Relaxed structures from a DFT study of Cr on Mo's site at the 1/2⟨111⟩ edge dislocation in Mo (Im-3m)

They can include metastable forms and reference structures, such as a clean host or a free molecule. Learned potentials proposed many of the starting structures, and made any amorphous part.

The defect in the dipole's cell (CrMo608), relaxed in PBEsol with the first 428 atoms held:
609
Lattice="39.4671 0 0 0.48 30.9928 -2.5555 0 0 7.6665" pbc="T T T"
Mo 0.737 15.525 -1.279
Mo 3.352 15.666 -1.283
Mo 16.553 15.688 -1.271
Mo 5.978 15.79 -1.285
Mo 13.926 15.808 -1.269
Mo 8.623 15.868 -1.281
Mo 11.278 15.875 -1.274
Mo 0.596 20.058 -1.292
Mo 3.249 20.169 -1.292
Mo 16.651 20.191 -1.264
Mo 5.921 20.255 -1.288
Mo 8.605 20.305 -1.281
Mo 11.294 20.31 -1.274
Mo 13.979 20.27 -1.267
Mo 39.84 24.508 -1.276
Mo 3.116 24.606 -1.279
Mo 16.776 24.633 -1.279
Mo 5.853 24.684 -1.278
Mo 8.585 24.732 -1.278
Mo 11.314 24.739 -1.277
Mo 14.043 24.704 -1.277
Mo 36.798 28.696 -1.271
Mo 39.632 28.833 -1.274
Mo 19.711 28.874 -1.284
Mo 2.982 28.958 -1.275
Mo 16.897 29.002 -1.282
Mo 5.782 29.067 -1.276
Mo 8.563 29.141 -1.276
Mo 14.105 29.103 -1.283
Mo 11.332 29.156 -1.281
Mo 7.921 9.15 -0.061
Mo 0.536 0.027 -0.001
Mo 17.433 0.123 -0.001
Mo 3.369 0.162 -0.002
Mo 6.193 0.287 -0.003
Mo 14.602 0.259 -0.001
Mo 8.998 0.365 -0.001
Mo 11.792 0.355 -0.001
Mo 26 4.092 0.002
Mo 28.751 4.053 -0.001
Mo 31.499 4.063 -0.003
Mo 34.255 4.121 -0.004
Mo 23.237 4.174 0.003
Mo 37.024 4.211 -0.005
Mo 0.342 4.321 -0.009
Mo 20.457 4.281 0.006
Mo 3.151 4.448 -0.015
Mo 17.654 4.41 0.012
Mo 6.005 4.602 -0.018
Mo 14.806 4.567 0.015
Mo 11.882 4.737 0
Mo 8.942 4.756 -0.001
Mo 26.061 8.509 -0.007
Mo 28.769 8.474 -0.003
Mo 31.477 8.481 0.001
Mo 34.185 8.527 0.005
Mo 23.36 8.578 -0.009
Mo 36.887 8.604 0.007
Mo 20.668 8.673 -0.008
Mo 39.581 8.703 0.005
Mo 2.783 8.817 0
Mo 17.996 8.785 -0.003
Mo 15.368 8.926 0.015
Mo 5.402 8.957 -0.021
Mo 10.372 9.237 0.008
Mo 36.768 13.08 0.011
Mo 20.845 13.179 -0.012
Mo 39.395 13.207 0.009
Mo 2.541 13.349 0.006
Mo 18.233 13.32 -0.008
Mo 5.145 13.5 0.004
Mo 15.631 13.474 -0.004
Mo 7.76 13.626 0.002
Mo 13.021 13.609 -0.001
Mo 10.391 13.67 0
Mo 39.271 17.75 -0.011
Mo 2.426 17.883 -0.013
Mo 5.066 17.995 -0.012
Mo 15.719 17.981 0.014
Mo 7.724 18.072 -0.007
Mo 10.396 18.096 0.002
Mo 13.065 18.064 0.01
Mo 39.064 22.264 -0.007
Mo 2.286 22.367 -0.008
Mo 15.813 22.448 0.007
Mo 4.986 22.452 -0.007
Mo 7.693 22.509 -0.004
Mo 10.401 22.529 0.001
Mo 13.109 22.507 0.004
Mo 38.8 26.642 0.008
Mo 2.124 26.756 0.004
Mo 4.898 26.854 0.002
Mo 7.657 26.924 0.001
Mo 10.407 26.95 0
Mo 13.156 26.926 -0.003
Mo 15.914 26.857 -0.004
Mo 35.763 30.797 -0.001
Mo 21.696 30.924 -0.001
Mo 38.594 30.931 -0.001
Mo 12.836 9.119 0.058
Mo 4.847 6.682 1.25
Mo 7.726 6.818 1.226
Mo 30.587 1.847 1.276
Mo 25.041 1.926 1.281
Mo 27.819 1.855 1.279
Mo 33.362 1.905 1.274
Mo 22.242 2.038 1.281
Mo 36.157 2.006 1.274
Mo 38.969 2.127 1.272
Mo 19.421 2.17 1.283
Mo 2.33 2.26 1.269
Mo 16.58 2.319 1.285
Mo 5.179 2.408 1.269
Mo 8.033 2.543 1.271
Mo 13.721 2.477 1.281
Mo 10.875 2.571 1.279
Mo 25.12 6.316 1.276
Mo 27.85 6.268 1.276
Mo 30.578 6.262 1.276
Mo 33.309 6.298 1.277
Mo 22.385 6.396 1.278
Mo 36.044 6.367 1.277
Mo 19.643 6.496 1.283
Mo 38.785 6.46 1.275
Mo 2.066 6.567 1.267
Mo 16.886 6.612 1.296
Mo 14.068 6.742 1.31
Mo 11.056 6.852 1.3
Mo 27.882 10.699 1.27
Mo 30.571 10.69 1.277
Mo 33.258 10.725 1.284
Mo 22.534 10.842 1.262
Mo 25.2 10.752 1.264
Mo 35.934 10.801 1.29
Mo 38.594 10.906 1.29
Mo 1.764 11.03 1.288
Mo 19.887 10.957 1.265
Mo 17.268 11.093 1.27
Mo 4.369 11.178 1.281
Mo 14.681 11.264 1.281
Mo 6.945 11.353 1.271
Mo 12.107 11.42 1.286
Mo 9.524 11.462 1.274
Mo 38.463 15.43 1.279
Mo 1.608 15.573 1.275
Mo 17.425 15.642 1.284
Mo 4.225 15.71 1.271
Mo 6.857 15.822 1.271
Mo 14.804 15.772 1.287
Mo 9.509 15.879 1.276
Mo 12.163 15.86 1.284
Mo 1.477 20.097 1.264
Mo 4.138 20.201 1.263
Mo 14.872 20.248 1.29
Mo 6.814 20.276 1.27
Mo 9.502 20.311 1.276
Mo 12.19 20.302 1.284
Mo 1.288 24.542 1.279
Mo 4.029 24.635 1.277
Mo 6.765 24.704 1.276
Mo 9.495 24.739 1.278
Mo 12.223 24.732 1.278
Mo 14.953 24.684 1.278
Mo 37.745 28.743 1.284
Mo 1.106 28.876 1.282
Mo 3.917 28.997 1.28
Mo 17.833 28.961 1.272
Mo 6.712 29.097 1.28
Mo 12.255 29.145 1.275
Mo 15.033 29.074 1.272
Mo 9.486 29.154 1.278
Mo 37.95 4.246 2.55
Mo 1.275 4.361 2.545
Mo 4.096 4.495 2.539
Mo 6.971 4.659 2.537
Mo 26.964 8.493 2.55
Mo 21.564 8.639 2.547
Mo 24.26 8.552 2.547
Mo 6.254 9.014 2.521
Mo 8.748 9.203 2.507
Mo 19.102 13.271 2.546
Mo 0.676 17.796 2.544
Mo 3.303 17.923 2.542
Mo 5.95 18.025 2.544
Mo 0.491 22.3 2.548
Mo 3.185 22.398 2.547
Mo 5.887 22.475 2.549
Mo 1.48 0.072 2.554
Mo 18.378 0.075 2.554
Mo 4.312 0.206 2.554
Mo 15.544 0.216 2.554
Mo 7.13 0.321 2.553
Mo 12.727 0.331 2.556
Mo 9.93 0.373 2.554
Mo 24.16 4.143 2.558
Mo 26.917 4.074 2.557
Mo 29.666 4.051 2.554
Mo 32.417 4.078 2.552
Mo 35.176 4.148 2.552
Mo 21.386 4.243 2.561
Mo 18.592 4.365 2.566
Mo 15.761 4.51 2.57
Mo 12.871 4.684 2.567
Mo 9.923 4.78 2.555
Mo 29.671 8.472 2.554
Mo 32.38 8.492 2.558
Mo 35.087 8.55 2.561
Mo 37.787 8.635 2.562
Mo 1.008 8.739 2.56
Mo 18.882 8.746 2.551
Mo 3.665 8.86 2.552
Mo 16.235 8.876 2.562
Mo 13.665 9.045 2.599
Mo 11.18 9.222 2.593
Mo 35.006 13.008 2.566
Mo 37.646 13.12 2.566
Mo 0.801 13.253 2.564
Mo 3.409 13.399 2.561
Mo 16.498 13.422 2.551
Mo 6.015 13.547 2.559
Mo 13.892 13.569 2.553
Mo 8.635 13.652 2.557
Mo 11.269 13.661 2.556
Mo 16.6 17.945 2.569
Mo 13.952 18.041 2.567
Mo 8.614 18.086 2.55
Mo 11.287 18.092 2.56
Mo 16.712 22.421 2.562
Mo 8.596 22.52 2.553
Mo 11.304 22.526 2.557
Mo 14.012 22.491 2.56
Mo 39.732 26.682 2.562
Mo 3.05 26.791 2.558
Mo 16.837 26.826 2.55
Mo 5.819 26.882 2.557
Mo 8.574 26.938 2.556
Mo 11.323 26.948 2.554
Mo 14.074 26.907 2.552
Mo 36.706 30.841 2.555
Mo 39.539 30.976 2.555
Mo 28.742 1.844 3.833
Mo 25.969 1.896 3.836
Mo 31.511 1.86 3.83
Mo 34.292 1.935 3.829
Mo 23.177 1.997 3.836
Mo 37.092 2.045 3.829
Mo 20.364 2.124 3.837
Mo 0.443 2.17 3.827
Mo 3.277 2.308 3.824
Mo 17.53 2.267 3.84
Mo 14.674 2.425 3.839
Mo 6.132 2.458 3.825
Mo 8.98 2.568 3.826
Mo 11.822 2.555 3.837
Mo 26.031 6.296 3.831
Mo 28.759 6.262 3.831
Mo 31.488 6.269 3.831
Mo 34.22 6.318 3.832
Mo 23.297 6.366 3.832
Mo 36.957 6.397 3.832
Mo 0.233 6.494 3.828
Mo 20.558 6.461 3.835
Mo 2.987 6.605 3.816
Mo 17.809 6.572 3.845
Mo 5.788 6.724 3.801
Mo 8.73 6.847 3.791
Mo 26.093 10.73 3.821
Mo 28.778 10.691 3.827
Mo 31.467 10.697 3.834
Mo 34.152 10.747 3.842
Mo 23.421 10.809 3.817
Mo 36.823 10.834 3.845
Mo 20.767 10.916 3.819
Mo 39.476 10.945 3.845
Mo 18.138 11.045 3.824
Mo 2.636 11.076 3.842
Mo 5.231 11.236 3.833
Mo 15.54 11.203 3.832
Mo 7.805 11.399 3.826
Mo 12.967 11.376 3.841
Mo 10.387 11.468 3.835
Mo 39.334 15.478 3.833
Mo 2.48 15.62 3.828
Mo 18.296 15.595 3.837
Mo 15.679 15.732 3.841
Mo 5.101 15.752 3.825
Mo 7.739 15.848 3.828
Mo 13.045 15.837 3.841
Mo 10.394 15.881 3.835
Mo 39.184 20.016 3.82
Mo 2.362 20.134 3.819
Mo 5.028 20.23 3.821
Mo 15.762 20.221 3.846
Mo 7.709 20.293 3.827
Mo 10.398 20.313 3.834
Mo 13.085 20.288 3.841
Mo 38.925 24.473 3.838
Mo 2.202 24.575 3.833
Mo 4.942 24.661 3.832
Mo 7.675 24.72 3.832
Mo 10.405 24.741 3.833
Mo 13.133 24.72 3.833
Mo 15.864 24.66 3.832
Mo 38.689 28.789 3.839
Mo 2.045 28.918 3.836
Mo 18.771 28.919 3.827
Mo 4.851 29.034 3.835
Mo 15.964 29.04 3.828
Mo 7.638 29.122 3.835
Mo 13.179 29.128 3.829
Mo 10.409 29.159 3.832
Mo 15.018 6.695 3.86
Mo 12.106 6.833 3.881
Mo 19.324 0.027 5.11
Mo 2.425 0.117 5.11
Mo 5.254 0.248 5.109
Mo 16.488 0.17 5.109
Mo 8.065 0.348 5.109
Mo 13.663 0.298 5.111
Mo 10.86 0.369 5.109
Mo 25.081 4.116 5.113
Mo 27.834 4.061 5.111
Mo 30.582 4.054 5.108
Mo 33.335 4.097 5.107
Mo 22.313 4.207 5.115
Mo 36.099 4.179 5.106
Mo 19.526 4.322 5.119
Mo 38.878 4.283 5.103
Mo 2.211 4.403 5.099
Mo 5.047 4.546 5.093
Mo 16.71 4.458 5.126
Mo 13.843 4.626 5.127
Mo 7.948 4.712 5.099
Mo 10.895 4.772 5.108
Mo 25.16 8.528 5.103
Mo 27.866 8.482 5.106
Mo 30.574 8.474 5.11
Mo 33.283 8.508 5.114
Mo 22.462 8.607 5.102
Mo 35.988 8.576 5.117
Mo 19.774 8.708 5.104
Mo 38.685 8.668 5.117
Mo 1.898 8.776 5.114
Mo 17.114 8.829 5.112
Mo 4.54 8.907 5.101
Mo 14.512 8.981 5.139
Mo 7.095 9.082 5.061
Mo 9.574 9.234 5.087
Mo 35.888 13.042 5.121
Mo 19.972 13.224 5.099
Mo 38.521 13.163 5.121
Mo 1.672 13.3 5.119
Mo 4.277 13.45 5.115
Mo 17.365 13.37 5.104
Mo 14.762 13.523 5.107
Mo 6.886 13.59 5.114
Mo 12.146 13.64 5.111
Mo 9.513 13.667 5.112
Mo 38.4 17.703 5.101
Mo 1.55 17.84 5.099
Mo 17.478 17.906 5.124
Mo 4.184 17.96 5.098
Mo 14.837 18.013 5.123
Mo 6.836 18.051 5.101
Mo 9.504 18.094 5.109
Mo 12.177 18.081 5.118
Mo 1.388 22.334 5.103
Mo 4.085 22.426 5.103
Mo 6.79 22.494 5.105
Mo 9.499 22.527 5.11
Mo 12.207 22.519 5.113
Mo 14.913 22.471 5.117
Mo 37.864 26.6 5.121
Mo 1.196 26.72 5.116
Mo 3.974 26.824 5.113
Mo 17.761 26.792 5.105
Mo 6.739 26.905 5.112
Mo 9.491 26.947 5.111
Mo 12.239 26.94 5.108
Mo 14.993 26.884 5.107
Mo 34.821 30.755 5.111
Mo 37.65 30.886 5.111
Mo 20.75 30.972 5.11
Mo 12.011 9.179 5.168
Mo 6.746 6.771 6.35
Mo 29.665 1.842 6.388
Mo 26.895 1.872 6.391
Mo 32.435 1.88 6.385
Mo 24.11 1.959 6.391
Mo 35.223 1.969 6.385
Mo 21.304 2.08 6.392
Mo 38.03 2.085 6.383
Mo 1.385 2.214 6.382
Mo 18.477 2.218 6.394
Mo 4.227 2.357 6.38
Mo 15.628 2.372 6.396
Mo 7.084 2.505 6.384
Mo 12.77 2.521 6.391
Mo 9.927 2.575 6.386
Mo 24.209 6.34 6.387
Mo 26.94 6.28 6.386
Mo 29.668 6.26 6.387
Mo 32.398 6.281 6.387
Mo 35.132 6.341 6.387
Mo 21.472 6.427 6.389
Mo 37.871 6.428 6.387
Mo 1.149 6.53 6.381
Mo 18.727 6.533 6.397
Mo 3.913 6.644 6.367
Mo 15.956 6.653 6.412
Mo 13.098 6.794 6.433
Mo 9.837 6.851 6.375
Mo 26.987 10.712 6.378
Mo 29.674 10.688 6.385
Mo 32.363 10.709 6.392
Mo 24.31 10.779 6.374
Mo 35.044 10.772 6.399
Mo 21.649 10.878 6.373
Mo 37.71 10.868 6.401
Mo 0.888 10.987 6.401
Mo 19.011 11 6.377
Mo 3.505 11.125 6.396
Mo 16.403 11.146 6.383
Mo 6.089 11.297 6.385
Mo 13.826 11.325 6.396
Mo 8.665 11.438 6.381
Mo 11.248 11.452 6.396
Mo 37.592 15.383 6.391
Mo 28.02 24.065 -1.386
Mo 19.165 15.547 -1.276
Mo 29.665 19.54 -1.279
Mo 27.099 19.629 -1.294
Mo 32.239 19.63 -1.273
Mo 24.528 19.79 -1.281
Mo 34.82 19.784 -1.28
Mo 37.426 19.931 -1.289
Mo 21.933 19.954 -1.271
Mo 19.306 20.085 -1.266
Mo 25.086 24.291 -1.31
Mo 22.278 24.423 -1.296
Mo 37.088 24.395 -1.264
Mo 19.521 24.539 -1.284
Mo 28.261 28.43 -1.285
Mo 31.099 28.434 -1.273
Mo 25.417 28.556 -1.286
Mo 33.95 28.552 -1.272
Mo 22.556 28.724 -1.287
Mo 31.381 24.158 -1.223
Mo 34.295 24.282 -1.249
Mo 26.395 21.927 -0.061
Mo 28.787 12.91 -0.005
Mo 31.46 12.918 0.003
Mo 26.12 12.957 -0.013
Mo 34.122 12.981 0.009
Mo 23.472 13.054 -0.015
Mo 28.799 17.342 -0.002
Mo 26.175 17.423 0
Mo 31.43 17.361 -0.003
Mo 34.047 17.47 -0.006
Mo 23.569 17.572 0.002
Mo 36.656 17.611 -0.008
Mo 20.968 17.727 0.007
Mo 18.353 17.864 0.012
Mo 28.854 21.762 -0.031
Mo 33.788 22.003 0.028
Mo 23.841 22.117 -0.015
Mo 36.395 22.145 0.001
Mo 21.195 22.255 0.001
Mo 18.511 22.362 0.005
Mo 30.166 26.218 -0.008
Mo 27.24 26.276 -0.021
Mo 33.12 26.356 0.017
Mo 24.336 26.473 -0.017
Mo 35.985 26.511 0.015
Mo 21.494 26.63 -0.014
Mo 18.691 26.755 -0.008
Mo 30.144 30.627 -0.002
Mo 27.351 30.661 -0.002
Mo 32.945 30.684 0.001
Mo 24.537 30.775 -0.001
Mo 31.285 21.817 0.064
Mo 26.044 24.231 1.24
Mo 27.909 15.138 1.272
Mo 30.563 15.128 1.279
Mo 25.266 15.224 1.267
Mo 33.213 15.188 1.283
Mo 35.843 15.299 1.282
Mo 22.645 15.354 1.27
Mo 20.035 15.499 1.277
Mo 27.95 19.568 1.274
Mo 30.527 19.553 1.289
Mo 25.381 19.721 1.272
Mo 33.105 19.667 1.286
Mo 35.687 19.835 1.273
Mo 22.8 19.902 1.282
Mo 20.184 20.043 1.288
Mo 38.302 19.975 1.266
Mo 17.539 20.159 1.291
Mo 29.119 24.134 1.266
Mo 32.379 24.193 1.323
Mo 35.234 24.32 1.304
Mo 23.205 24.382 1.254
Mo 38.008 24.434 1.286
Mo 20.437 24.503 1.269
Mo 17.691 24.604 1.275
Mo 29.207 28.421 1.274
Mo 26.37 28.503 1.269
Mo 32.047 28.465 1.28
Mo 34.902 28.601 1.285
Mo 23.51 28.669 1.269
Mo 20.66 28.825 1.27
Mo 27.007 12.936 2.544
Mo 24.352 13.017 2.541
Mo 21.718 13.134 2.542
Mo 37.525 17.659 2.547
Mo 27.211 21.846 2.516
Mo 24.701 22.063 2.536
Mo 25.301 26.406 2.539
Mo 22.436 26.582 2.54
Mo 19.623 26.716 2.547
Mo 29.678 12.906 2.553
Mo 32.348 12.934 2.561
Mo 29.675 17.334 2.555
Mo 27.047 17.385 2.556
Mo 32.304 17.39 2.554
Mo 24.436 17.519 2.558
Mo 34.918 17.515 2.551
Mo 21.836 17.677 2.562
Mo 19.226 17.82 2.566
Mo 29.638 21.77 2.595
Mo 32.104 21.875 2.623
Mo 34.643 22.053 2.575
Mo 22.08 22.213 2.555
Mo 37.279 22.186 2.555
Mo 19.409 22.328 2.561
Mo 28.224 26.236 2.551
Mo 31.163 26.255 2.552
Mo 34.083 26.411 2.572
Mo 36.928 26.556 2.568
Mo 28.283 30.639 2.554
Mo 31.075 30.636 2.555
Mo 25.478 30.732 2.553
Mo 33.883 30.719 2.556
Mo 22.648 30.87 2.555
Mo 28.794 15.126 3.829
Mo 31.448 15.14 3.836
Mo 26.145 15.188 3.824
Mo 34.091 15.221 3.839
Mo 23.517 15.308 3.824
Mo 36.717 15.342 3.837
Mo 20.904 15.45 3.83
Mo 28.801 19.559 3.84
Mo 31.382 19.585 3.847
Mo 26.237 19.663 3.83
Mo 33.959 19.727 3.838
Mo 23.667 19.851 3.837
Mo 36.554 19.886 3.826
Mo 21.061 20 3.842
Mo 18.424 20.123 3.846
Mo 27.037 24.146 3.795
Mo 30.359 24.155 3.848
Mo 24.143 24.336 3.806
Mo 21.357 24.464 3.822
Mo 18.605 24.572 3.829
Mo 30.152 28.421 3.836
Mo 27.317 28.462 3.826
Mo 32.997 28.505 3.836
Mo 24.464 28.612 3.824
Mo 35.853 28.65 3.84
Mo 21.606 28.776 3.826
Mo 33.348 24.239 3.872
Mo 36.164 24.358 3.853
Mo 27.897 12.919 5.103
Mo 30.569 12.909 5.112
Mo 25.235 12.985 5.096
Mo 33.236 12.954 5.118
Mo 22.593 13.092 5.096
Mo 30.552 17.343 5.109
Mo 27.921 17.358 5.111
Mo 33.176 17.427 5.107
Mo 25.306 17.471 5.114
Mo 22.703 17.625 5.115
Mo 35.787 17.563 5.106
Mo 20.098 17.774 5.12
Cr 28.013 21.717 5.075
Mo 25.611 22.014 5.077
Mo 35.505 22.102 5.119
Mo 22.976 22.169 5.105
Mo 38.167 22.225 5.107
Mo 20.305 22.292 5.114
Mo 17.613 22.393 5.117
Mo 29.201 26.208 5.107
Mo 26.269 26.341 5.092
Mo 32.151 26.304 5.125
Mo 23.384 26.53 5.094
Mo 35.038 26.463 5.127
Mo 20.556 26.675 5.1
Mo 29.214 30.627 5.11
Mo 26.415 30.693 5.109
Mo 32.008 30.655 5.111
Mo 23.593 30.822 5.11
Mo 30.361 21.811 5.157
Mo 32.904 21.951 5.158
Mo 29.678 15.122 6.387
Mo 27.026 15.16 6.38
Mo 32.331 15.161 6.393
Mo 24.39 15.263 6.378
Mo 34.969 15.258 6.394
Mo 21.774 15.402 6.383
